Relaxed surfaces of Mn7SbAsO12 (Imma)

Miller indices refer to the conventional cell with roughly a = 6.1 Å, b = 18.8 Å, c = 8.7 Å. A slab's termination, or an adsorbate's site, needn't be the most stable one. Unless it was free, the lattice is the bulk crystal's, which may come from another functional.

A (011) slab (4 As, 28 Mn, 48 O and 4 Sb atoms, net moment 18 μB), relaxed in r2SCAN+U with the first 45 atoms held:
84
Lattice="6.1435 0 0 3.0717 10.4554 0 0 0 31.1582" pbc="T T F"
Sb 0 0.002 11.586
Mn 1.536 5.218 11.592
Mn 4.608 5.218 11.592
O 6.143 3.748 11.94
O 4.437 9.152 12.242
O 7.85 9.152 12.242
O 3.072 4.002 12.489
Mn 1.536 2.531 12.838
Mn 4.608 2.531 12.838
Mn 3.072 7.686 13.11
Mn 6.143 9.671 13.221
O 6.143 1.008 13.3
O 3.072 1.194 13.702
O 4.73 6.201 13.675
O 7.557 6.201 13.675
Mn 3.072 4.813 14.452
As 6.143 6.601 14.544
O 6.143 8.274 14.834
O 1.706 3.196 15.001
O 4.438 3.196 15.001
Mn 6.143 0.096 15.121
O 3.072 8.418 15.145
Sb 3.072 1.852 15.577
Mn 6.143 3.598 16.038
O 6.143 5.736 16.004
O 1.706 0.508 16.149
O 4.437 0.508 16.149
O 3.072 5.885 16.326
As 3.072 7.559 16.609
Mn 6.143 9.354 16.708
O 3.072 2.505 17.456
O 4.485 7.964 17.476
O 7.802 7.964 17.476
O 6.143 2.69 17.854
Mn 3.072 4.479 17.936
Mn 6.143 6.474 18.033
Mn 1.536 1.161 18.321
Mn 4.608 1.161 18.321
O 6.143 10.156 18.679
O 4.777 5.01 18.913
O 7.51 5.01 18.913
O 3.072 10.4 19.205
Sb 6.143 3.703 19.567
Mn 4.608 8.919 19.572
Mn 7.679 8.919 19.572
O 3.072 4.762 7.31
Mn 3.072 6.71 7.834
O 3.072 2.142 8.416
As 3.072 3.785 8.675
O 4.665 7.224 8.733
O 7.622 7.224 8.733
Mn 6.143 5.902 8.966
O 1.611 4.194 9.548
O 4.533 4.194 9.548
Mn 3.072 0.706 9.887
O 6.143 9.166 10.041
O 3.072 9.401 9.961
Mn 6.143 2.774 10.111
Mn 4.632 8.08 10.383
Mn 7.655 8.08 10.383
O 1.371 1.323 10.967
O 4.772 1.323 10.967
O 6.143 6.528 10.993
O 3.072 6.857 11.187
O 6.143 7.478 19.978
O 1.363 2.38 20.232
O 4.781 2.38 20.232
O 3.072 7.649 20.486
Mn 4.631 6.152 20.775
Mn 7.656 6.152 20.775
Mn 6.143 0.941 21.014
Mn 3.072 2.919 21.213
O 6.143 4.76 21.229
O 3.072 4.909 21.797
O 4.67 9.975 21.767
O 7.617 9.975 21.767
Mn 3.072 8.526 22.333
As 6.143 10.433 22.609
O 3.072 1.628 22.82
O 4.375 6.974 23.143
O 7.912 6.974 23.143
Sb 3.072 5.57 23.625
Mn 6.143 7.57 23.692
O 6.143 9.538 24.033

A (150) slab (8 As, 56 Mn, 96 O and 8 Sb atoms, net moment 40 μB), relaxed in r2SCAN+U with the first 65 atoms held:
168
Lattice="8.797 0 0 -4.3985 18.0515 0 0 0 27.7066" pbc="T T F"
Mn 4.182 4.27 11.428
O 0.043 13.507 11.446
Mn 3.246 0.735 11.55
O 6.308 4.324 11.514
O 2.028 4.371 11.591
O 4.355 13.218 11.624
O -1.978 15.336 11.808
O 4.294 6.514 11.905
O 0.104 6.305 12.034
Mn 6.598 6.418 11.982
Sb 0 15.437 11.971
O 1.98 15.541 12.14
O 4.444 17.656 12.317
O -1.897 8.503 12.435
O 2.377 8.453 12.355
Mn 1.153 12.093 12.403
Mn 0.226 8.55 12.511
O -0.046 17.366 12.496
Mn 2.199 17.68 12.68
As 1.061 5.104 12.778
Mn -2.199 10.588 12.889
Mn 0.216 1.657 13.042
O 6.888 1.71 13.128
O 4.355 10.893 13.06
O 2.371 1.758 13.205
O 0.043 10.604 13.238
Mn -3.246 16.173 13.164
O -2.421 12.723 13.422
O 0.104 3.901 13.519
O 4.294 3.692 13.648
Mn 6.598 3.804 13.596
Sb 4.398 12.823 13.585
O 2.418 12.928 13.754
O -0.046 15.042 13.931
O 2.022 5.84 13.969
O 6.295 5.889 14.049
Mn 3.246 9.479 14.017
Mn 4.173 5.936 14.125
O 4.444 14.753 14.11
Mn 2.199 15.066 14.294
As 3.338 2.491 14.392
Mn 6.598 7.974 14.503
O 0.043 8.28 14.674
Mn -0.216 17.095 14.656
O 1.909 17.148 14.742
Mn -1.152 13.56 14.778
O -2.371 17.196 14.819
O 4.355 7.991 14.852
O -1.978 10.109 15.036
O 4.294 1.287 15.133
Mn 6.598 1.191 15.21
Sb 0 10.21 15.199
O 0.104 1.078 15.262
O 1.98 10.314 15.368
O 4.444 12.429 15.545
O 2.377 3.226 15.583
Mn 1.153 6.866 15.631
Mn 0.226 3.323 15.739
O 6.9 3.275 15.663
O -0.046 12.139 15.724
Mn 2.199 12.453 15.908
As -3.338 17.929 16.006
Mn 6.598 5.361 16.117
O 4.355 5.666 16.288
Mn 4.615 14.481 16.27
O 4.298 14.179 7.299
Mn -2.547 14.457 7.434
O 4.346 7.532 7.524
O 2.35 17.206 7.503
Mn 4.053 16.265 7.736
O -2.572 16.406 7.675
Mn 7.085 1.066 7.794
As 3.189 12.86 7.78
Mn 2.208 0.388 8.088
Mn 6.22 7.664 8.053
O 4.333 0.7 8.256
Mn 4.062 9.476 8.26
O 2.452 2.604 8.445
Mn 3.456 6.113 8.434
O 2.026 9.648 8.35
O 6.185 9.6 8.386
O 0.147 0.633 8.457
O 6.244 2.785 8.469
O 4.305 11.774 8.676
Sb 4.332 2.557 8.837
Mn -2.232 11.544 8.821
O -0.024 11.455 8.946
O -1.773 13.632 9.042
Mn 1.1 17.146 9.033
O 2.351 13.744 9.1
O 4.387 4.527 9.207
O -0.023 4.886 9.156
Mn 6.781 4.74 9.434
Mn 0.304 13.567 9.355
As 1.036 10.27 9.538
Mn -2.171 15.89 9.732
Mn 1.074 3.394 9.801
O 6.885 6.894 9.771
Mn 0.239 6.723 9.872
O 4.377 16.165 9.874
O 2.383 6.968 9.992
O -0.001 15.787 9.992
O 0.115 8.986 10.249
O -2.396 17.983 10.22
Sb 0.01 0.049 10.358
O 6.809 0.209 10.397
O 4.314 8.909 10.444
Mn -2.152 9.073 10.428
O 4.425 2.231 10.749
Mn 3.232 14.681 10.748
O 1.968 11.017 10.768
O 0.043 1.98 10.913
O -2.5 11.149 10.852
Mn 4.121 11.208 10.858
Mn 6.649 2.245 11.143
As 3.34 7.73 11.184
Mn -2.204 13.192 11.316
O -2.027 14.606 16.332
O 2.445 14.779 16.324
O 0.015 5.374 16.388
Mn 5.585 10.978 16.496
O 4.456 16.718 16.636
O 6.368 7.452 16.709
Mn 2.172 16.665 16.739
Sb 4.392 7.611 16.79
O -0.162 16.558 16.783
O 2.422 7.636 16.917
O 6.34 0.489 17.141
O 1.983 0.632 17.201
O 4.363 9.505 17.242
O -0.055 9.828 17.175
Mn 3.293 4.19 17.263
Mn 4.129 0.566 17.405
As -1.111 15.339 17.586
Mn 2.134 10.081 17.718
Mn 6.776 2.714 17.789
Mn -0.321 12.073 17.838
O 4.568 2.748 17.9
O 1.747 12.105 17.879
O 0.172 3.156 18.013
O -2.376 12.087 17.993
Mn -1.229 8.481 18.211
O -0.04 14.206 18.227
Sb 0.11 5.111 18.315
O 6.956 4.949 18.417
Mn 2.151 14.066 18.369
O 4.331 13.942 18.459
O 2.06 5.233 18.558
O 2.376 16.279 18.592
O -2.144 16.022 18.691
O 4.25 7.132 18.816
Mn 4.601 16.179 18.829
O 0.215 6.982 18.916
Mn 2.243 7.186 18.942
Mn 1.066 1.444 19.086
Mn 6.65 0.092 19.304
As 5.362 12.637 19.342
O 8.525 0.03 19.418
O 4.704 0.323 19.437
O 2.521 8.947 19.403
Mn 4.488 9.343 19.375
O 4.28 11.26 19.403
Mn 5.356 5.57 19.532
O 6.222 9.048 19.502
O 6.533 1.97 19.748
Sb 4.523 2.287 19.834
O 2.646 2.157 20.009
O 4.767 4.042 20.543

A (152) slab (8 As, 56 Mn, 96 O and 8 Sb atoms, net moment 38 μB), relaxed in r2SCAN+U with the first 73 atoms held:
168
Lattice="13.9368 0 0 -5.348 14.1335 0 0 0 25.7331" pbc="T T F"
As 11.761 1.254 10.755
O 3.911 2.778 10.778
O 11.127 2.838 10.786
Sb 2.775 6.526 10.778
Mn 9.752 6.529 10.787
O 8.356 10.211 10.767
O 1.642 10.272 10.784
As 7.725 11.797 10.801
O 2.237 12.946 11.03
Mn 6.766 0.675 11.057
Mn 5.396 4.13 11.12
Mn -3.366 9.683 11.08
O 4.657 6.022 11.228
O 8.981 12.87 11.192
O 11.68 5.735 11.331
Mn 3.666 9.567 11.349
Mn -0.138 5.39 11.517
Mn 4.348 12.663 11.513
O 1.506 1.798 11.681
O 2.02 5.009 11.816
O -1.365 9.139 11.774
O 8.367 1.825 11.874
O 5.594 8.781 11.882
O 6.488 11.961 11.964
Sb 3.418 1.36 12.079
Mn 7.721 8.431 12.088
O 8.933 4.892 12.191
O 12.41 0.902 12.284
O 9.84 8.085 12.274
O -0.527 11.849 12.345
O 2.851 7.713 12.385
O 5.329 0.925 12.475
Mn 11.071 4.183 12.648
Mn 1.635 11.469 12.651
Mn -2.169 7.292 12.819
O 3.746 11.112 12.841
O -3.172 10.831 12.931
O 6.444 3.981 12.972
Mn -3.901 12.728 13.046
Mn 0.077 2.049 13.109
O -0.749 3.91 13.126
Mn 4.854 7.178 13.07
As 9.011 1.467 13.403
As 7.699 5.058 13.357
O -0.151 6.582 13.38
O 7.065 6.642 13.388
Sb -1.287 10.329 13.38
Mn 5.69 10.332 13.389
O 4.294 14.015 13.369
O -2.42 14.076 13.387
O 3.523 2.616 13.632
Mn 2.704 4.478 13.66
Mn 1.334 7.933 13.722
Mn 6.508 13.487 13.682
O 10.267 2.54 13.795
O 0.595 9.826 13.831
O 7.618 9.538 13.933
Mn -0.396 13.37 13.952
Mn 5.634 2.334 14.116
Mn 9.737 9.193 14.12
O 11.381 5.602 14.283
O -2.042 8.813 14.419
O 8.51 12.943 14.376
O 4.305 5.629 14.476
O 1.532 12.584 14.485
O 7.773 1.631 14.566
Sb -0.644 5.164 14.682
Mn 3.659 12.234 14.69
O 4.871 8.696 14.793
O 0.758 1.519 14.947
O 8.348 4.706 14.886
O 5.777 11.889 14.876
O -1.211 11.517 14.988
O 7.793 4.016 7.262
Mn 9.79 3.578 7.669
O 4.969 3.153 7.838
O 11.729 3.458 8.02
As -2.466 8.102 8.03
O 2.753 12.808 8.069
Mn 4.333 5.067 8.191
O -2.081 6.38 8.151
Sb 6.814 2.71 8.336
Mn -0.297 2.759 8.417
O 5.776 6.268 8.529
O -0.857 8.496 8.631
O 6.448 9.121 8.64
O 8.692 2 8.665
Mn -0.057 6.506 8.732
Mn 9.193 0.081 8.781
O 1.634 2.057 8.788
Mn 7.632 5.645 8.803
Mn 5.559 10.777 8.794
Mn 3.873 1.63 8.949
Mn 8.293 8.875 9.072
O 0.178 11.818 9.106
O 6.053 1.146 9.182
O 2.641 5.307 9.188
O 7.068 12.107 9.293
O 9.71 4.884 9.368
Mn 11.677 4.72 9.461
O 10.282 8.281 9.463
Sb 2.021 11.746 9.497
O 13.019 1.165 9.636
O -0.326 4.551 9.572
O 3.779 7.982 9.796
O 7.004 3.826 9.919
Mn 5.664 7.62 9.931
O 3.963 11.217 9.88
Mn 1.1 0.446 10.09
O -2.767 10.956 10.061
Mn 1.928 3.557 10.197
O 7.632 7.217 10.247
Mn 0.045 9.149 10.311
O 10.512 0.168 10.355
O 0.911 7.132 10.413
Mn -1.326 12.248 10.414
O 3.286 0.138 10.465
Mn 8.973 3.33 10.608
Mn 2.856 1.062 15.134
O 1.27 4.615 15.081
O 4.855 0.769 15.342
Mn 6.869 7.95 15.365
O 2.401 7.811 15.513
Mn 7.763 11.053 15.495
O 12.05 0.55 15.602
Mn 0.696 10.944 15.637
Mn 10.075 6.044 15.746
O 8.886 7.653 15.66
Mn 11.257 2.457 15.817
O 2.892 10.489 15.841
As 3.609 8.917 15.94
O -1.103 3.744 15.952
O 5.551 3.666 16.005
Mn 1.51 14.049 16.042
Sb 8.568 14.08 16.047
As 4.874 5.273 16.059
O -0.215 6.525 16.119
O 9.831 10.229 16.061
Mn 7.738 3.261 16.223
Mn -1.228 8.2 16.194
O -3.404 13.549 16.188
O 6.105 6.317 16.446
Mn -2.669 11.633 16.449
Mn 0.8 2.931 16.476
Mn 1.785 6.103 16.488
O 0.059 9.506 16.495
O 3.6 13.483 16.512
O 2.87 2.109 16.64
O -2.787 7.486 16.831
Mn 5.731 12.892 16.789
O 9.635 2.832 16.891
O 7.325 9.406 16.925
O 7.787 12.583 16.995
O 3.533 5.281 17.08
Mn 4.964 1.879 17.199
O 7.021 1.584 17.273
Sb 9.323 8.743 17.27
O 0.925 12.318 17.283
Mn 8.993 1.109 17.44
O 4.181 8.723 17.485
O 0.396 1.132 17.582
Mn 2.944 11.827 17.658
Mn 2.315 0.501 17.95
Mn 5.763 10.003 17.931
O 4.809 11.641 18.161
O -1.713 11.789 18.188
O 4.303 0.206 18.303
As -0.373 12.702 18.692

A (071) slab (8 As, 56 Mn, 96 O and 8 Sb atoms, net moment 40.8 μB), relaxed in r2SCAN+U with the first 77 atoms held:
168
Lattice="6.1435 0 0 3.0717 32.2173 0 0 0 26.3948" pbc="T T F"
Mn 3.072 24.526 10.902
O 3.072 13.453 11.004
Mn 3.072 9.686 11.103
As 3.072 30.425 11.062
O 6.143 3.659 11.188
O 4.777 20.079 11.309
O 7.51 20.079 11.309
O 3.072 4.213 11.358
Sb 3.072 15.403 11.398
O 3.072 26.58 11.441
O 1.365 10.726 11.485
O 4.778 10.726 11.485
O 6.143 27.158 11.619
As 3.072 0.383 11.733
Mn 3.072 21.118 11.704
O 3.072 17.35 11.797
Mn 3.072 6.274 11.887
O 6.143 17.774 11.927
O 1.659 1.298 12.012
O 4.485 1.298 12.012
Mn 6.143 23.118 12.32
Mn 6.143 29.16 12.33
Mn 1.536 12.778 12.453
Mn 4.608 12.778 12.453
O 6.143 7.949 12.604
O 4.438 24.2 12.579
O 7.849 24.2 12.579
Mn 1.536 3.495 12.705
Mn 4.608 3.495 12.705
O 3.072 8.277 12.705
Sb 6.143 19.608 12.693
O 3.072 30.931 12.683
O 1.706 15.018 12.807
O 4.437 15.018 12.807
O 6.143 31.27 12.788
Mn 4.608 26.433 12.946
Mn 7.679 26.433 12.946
Mn 6.143 10.064 13.055
Mn 6.143 16.093 13.077
O 1.413 5.701 13.368
O 4.73 5.701 13.368
Mn 6.143 0.715 13.492
O 6.143 21.441 13.465
O 3.072 21.86 13.594
As 6.143 6.614 13.652
Mn 3.072 18.093 13.693
O 6.143 12.066 13.778
O 3.072 12.62 13.948
O 4.777 28.486 13.899
O 7.51 28.486 13.899
O 6.143 2.77 14.031
Sb 3.072 23.811 13.988
O 4.778 19.134 14.075
O 7.509 19.134 14.075
O 3.072 3.348 14.209
As 3.072 8.79 14.323
Mn 3.072 29.525 14.294
O 3.072 25.757 14.387
Mn 3.072 14.682 14.477
O 6.143 26.181 14.517
O 1.659 9.705 14.602
O 4.485 9.705 14.602
Mn 3.072 5.35 14.92
Mn 6.143 31.526 14.91
Mn 4.608 21.185 15.043
Mn 7.679 21.185 15.043
O 1.366 0.39 15.168
O 4.777 0.39 15.168
O 6.143 16.356 15.194
O 6.143 7.12 15.273
Mn 1.536 11.902 15.295
Mn 4.608 11.902 15.295
O 3.072 16.684 15.295
Sb 6.143 28.015 15.283
O 3.072 7.46 15.378
O 4.437 23.425 15.397
O 7.85 23.425 15.397
Mn 6.143 6.284 7.533
O 1.609 7.555 7.506
O 4.535 7.555 7.506
Mn 1.517 9.495 8.014
Mn 4.627 9.495 8.014
O 3.072 5.062 8.447
O 6.143 4.673 8.533
Sb 3.072 6.955 8.742
O 1.439 11.425 8.695
O 4.705 11.425 8.695
O 6.143 28.156 9.026
As 6.143 24.123 9.147
O 3.072 8.94 9.235
O 6.143 18.807 9.233
Mn 3.072 12.41 9.328
O 6.143 9.299 9.424
Mn 6.143 30.031 9.516
Mn 1.519 4.474 9.815
Mn 4.624 4.474 9.815
Mn 6.143 20.747 9.794
O 4.772 25.084 9.811
O 7.515 25.084 9.811
Mn 6.143 14.899 10.013
Sb 6.143 11.193 10.079
O 1.68 15.848 10.071
O 4.463 15.848 10.071
Mn 4.72 27.135 10.087
Mn 7.567 27.135 10.087
O 3.072 31.823 10.11
O 1.739 6.655 10.246
O 4.404 6.655 10.246
O 6.143 22.716 10.243
O 6.143 32.033 10.16
Mn 4.685 18.012 10.368
Mn 7.602 18.012 10.368
Mn 6.143 7.579 10.54
Mn 6.143 1.551 10.644
O 3.072 22.81 10.553
O 6.143 13.018 10.779
O 4.456 29.483 10.786
O 7.831 29.483 10.786
Mn 1.544 2.53 15.498
Mn 4.6 2.53 15.498
Mn 6.143 18.457 15.618
Mn 6.143 24.495 15.785
Mn 6.143 9.208 15.899
O 1.377 14.132 15.969
O 4.767 14.132 15.969
O 6.143 29.881 16.026
O 6.143 11.079 16.308
As 6.143 15.092 16.319
O 6.143 20.465 16.29
O 3.072 30.211 16.253
Mn 3.072 26.342 16.351
O 1.769 4.71 16.524
O 4.375 4.71 16.524
Mn 6.143 5.501 16.638
O 3.072 12.009 16.558
O 4.739 27.583 16.632
O 7.548 27.583 16.632
Sb 3.072 32.163 16.643
O 3.072 21.093 16.78
As 3.072 17.147 16.933
O 6.143 1.945 16.981
O 3.072 2.287 17.079
O 4.442 18.137 17.196
O 7.845 18.137 17.196
Mn 3.072 23.16 17.171
Mn 3.072 13.835 17.312
O 3.072 24.858 17.581
Mn 4.689 29.577 17.604
Mn 7.598 29.577 17.604
O 6.143 24.937 17.813
Sb 3.072 4.033 17.932
O 6.143 15.688 17.877
O 3.072 15.784 17.907
Mn 4.733 20.527 17.876
Mn 7.554 20.527 17.876
O 4.474 31.741 17.944
O 7.813 31.741 17.944
Mn 3.072 0.489 18.047
O 4.799 22.564 18.224
O 7.488 22.564 18.224
Mn 6.143 26.908 18.183
Mn 6.143 17.678 18.452
Mn 6.143 2.998 18.717
O 6.143 28.82 18.746
O 6.143 19.585 18.924
As 6.143 23.526 18.922
O 1.639 3.949 19.163
O 4.504 3.949 19.163

A (010) slab (4 As, 28 Mn, 48 O and 4 Sb atoms, net moment 21.2 μB), relaxed in r2SCAN+U with the first 42 atoms held:
84
Lattice="6.1435 0 0 0 8.797 0 0 0 31.8585" pbc="T T F"
Mn 3.072 4.615 12.063
Mn 0 8.581 12.063
O 0 1.909 12.165
O 3.072 2.489 12.165
O 0 6.426 12.255
O 3.072 6.769 12.255
O 1.413 4.503 13.648
O 4.73 4.503 13.648
As 0 5.459 13.65
As 3.072 7.736 13.65
O 1.659 8.693 13.648
O 4.485 8.693 13.648
Mn 1.536 2.199 13.663
Mn 4.608 2.199 13.663
O 0 6.42 15.05
O 3.072 6.775 15.05
O 0 1.897 15.143
O 3.072 2.502 15.143
Mn 3.072 4.624 15.233
Mn 0 8.571 15.233
Mn 1.536 2.199 16.625
Mn 4.608 2.199 16.625
O 1.706 4.442 16.931
O 4.438 4.442 16.931
O 1.366 8.754 16.931
O 4.777 8.754 16.931
Mn 0 5.551 17.003
Mn 3.072 7.644 17.003
O 0 1.978 18.201
O 3.072 2.421 18.201
Sb 0 0 18.393
Sb 3.072 4.399 18.393
O 3.072 6.379 18.591
O 0 6.817 18.591
Mn 3.072 1.152 19.794
Mn 0 3.246 19.794
O 1.365 0.046 19.853
O 4.778 0.046 19.853
O 1.706 4.353 19.853
O 4.437 4.353 19.853
Mn 1.536 6.598 20.174
Mn 4.608 6.598 20.174
Mn 1.536 6.598 7.332
Mn 4.608 6.598 7.332
O 1.651 4.533 7.465
O 4.492 4.533 7.465
O 1.42 8.663 7.465
O 4.723 8.663 7.465
Mn 3.072 0.923 7.736
Mn 0 3.476 7.736
O 3.072 6.41 8.765
O 0 6.785 8.765
Sb 0 0.014 8.856
Sb 3.072 4.385 8.856
O 0 1.99 9.048
O 3.072 2.408 9.048
O 1.711 4.41 10.348
O 4.432 4.41 10.348
O 1.36 8.785 10.348
O 4.783 8.785 10.348
Mn 0 5.507 10.37
Mn 3.072 7.688 10.37
Mn 1.536 2.199 10.708
Mn 4.608 2.199 10.708
Mn 0 0.197 21.547
Mn 3.072 4.201 21.547
O 3.072 2.062 21.678
O 0 2.337 21.678
O 3.072 6.331 21.69
O 0 6.865 21.69
O 1.689 0.143 23.093
O 4.455 0.143 23.093
As 3.072 1.148 23.121
As 0 3.251 23.121
O 1.383 4.255 23.093
O 4.761 4.255 23.093
Mn 1.536 6.598 23.245
Mn 4.608 6.598 23.245
O 3.072 6.102 24.4
O 0 7.093 24.4
Mn 0 0.246 24.508
O 3.072 2.132 24.471
O 0 2.266 24.471
Mn 3.072 4.152 24.508

A (051) slab (6 As, 42 Mn, 72 O and 6 Sb atoms, net moment 28 μB), relaxed in r2SCAN+U with the first 55 atoms held:
126
Lattice="6.1435 0 0 3.0717 23.9507 0 0 0 27.16" pbc="T T F"
O 3.072 10.825 11.347
As 3.072 14.687 11.386
O 4.778 23.133 11.455
O 7.509 23.133 11.455
O 6.143 11.38 11.586
Mn 6.143 0.222 11.839
Sb 6.143 3.758 11.838
Mn 6.143 7.288 11.846
O 3.072 20.094 12.1
O 1.706 8.335 12.22
O 4.438 8.335 12.22
As 6.143 16.778 12.288
O 6.143 20.626 12.33
Mn 6.143 13.293 12.509
Mn 3.072 2.144 12.668
O 4.73 17.657 12.665
O 7.557 17.657 12.665
O 6.143 5.497 12.804
Mn 1.536 10.516 12.827
Mn 4.608 10.516 12.827
O 3.072 5.899 12.977
O 3.072 15.015 13.052
Mn 6.143 22.618 13.079
O 1.365 3.137 13.16
O 4.778 3.137 13.16
O 6.143 15.341 13.193
Sb 3.072 7.796 13.579
Mn 4.608 19.766 13.591
Mn 7.679 19.766 13.591
O 6.143 0.255 13.972
O 4.777 12.453 13.996
O 7.51 12.453 13.996
O 3.072 0.57 14.108
Mn 3.072 16.918 14.073
O 3.072 9.688 14.186
Mn 1.536 5.071 14.344
Mn 4.608 5.071 14.344
O 6.143 10.095 14.362
Mn 3.072 13.444 14.501
O 4.485 21.887 14.489
O 7.802 21.887 14.489
Mn 6.143 2.309 14.649
O 3.072 18.902 14.831
O 1.706 7.26 14.938
O 4.437 7.26 14.938
As 3.072 22.765 14.87
O 6.143 19.458 15.07
Mn 6.143 8.299 15.323
Sb 6.143 11.835 15.321
Mn 6.143 15.366 15.33
O 6.143 4.221 15.584
O 4.438 16.413 15.704
O 7.849 16.413 15.704
As 3.072 0.905 15.772
O 3.072 4.753 15.814
O 6.143 8.144 7.279
O 6.143 3.349 8.322
Mn 3.072 23.169 8.663
O 1.623 0.353 8.822
O 4.52 0.353 8.822
As 6.143 8.569 8.839
Mn 6.143 5.177 9.003
O 6.143 12.622 9.101
Mn 1.444 2.351 9.308
Mn 4.7 2.351 9.308
O 1.362 9.452 9.445
O 4.781 9.452 9.445
Mn 6.143 18.315 9.647
O 6.143 21.807 9.556
O 6.143 7.075 9.787
Mn 6.143 14.42 9.813
O 3.072 21.575 9.761
O 4.583 19.288 10.022
O 7.704 19.288 10.022
Sb 6.143 23.682 10.003
Mn 4.709 11.549 10.064
Mn 7.578 11.549 10.064
O 1.376 4.391 10.53
O 4.767 4.391 10.53
Mn 3.072 8.907 10.535
O 3.072 16.104 10.514
O 3.072 1.689 10.644
O 6.143 16.399 10.604
Mn 4.59 21.005 10.757
Mn 7.697 21.005 10.757
O 6.143 2.022 10.923
Mn 3.072 18.267 10.946
O 4.464 13.742 11.046
O 7.823 13.742 11.046
Mn 3.072 5.125 11.169
Mn 3.072 10.459 15.989
Mn 6.143 21.428 15.976
O 1.683 1.836 16.138
O 4.46 1.836 16.138
O 6.143 13.578 16.259
Mn 4.591 18.505 16.267
Mn 7.696 18.505 16.267
O 3.072 13.918 16.544
Mn 3.072 6.702 16.587
O 4.764 11.212 16.641
O 7.523 11.212 16.641
O 3.072 23.171 16.555
O 6.143 23.428 16.645
Mn 1.432 4.071 17.109
Mn 4.712 4.071 17.109
Sb 3.072 15.888 17.143
Mn 6.143 1.24 17.35
O 6.143 8.535 17.4
O 3.072 17.792 17.609
O 4.82 20.626 17.617
O 7.467 20.626 17.617
Mn 3.072 21.422 17.626
O 1.366 6.152 17.712
O 4.777 6.152 17.712
Mn 4.693 13.231 17.835
Mn 7.594 13.231 17.835
O 6.143 18.214 17.897
O 6.143 3.001 18.086
Mn 6.143 10.451 18.165
As 6.143 7.03 18.325
O 4.5 15.27 18.359
O 7.787 15.27 18.359
Mn 6.143 16.296 18.536
O 6.143 12.28 18.848
Sb 6.143 19.895 18.859
O 6.143 7.414 19.897
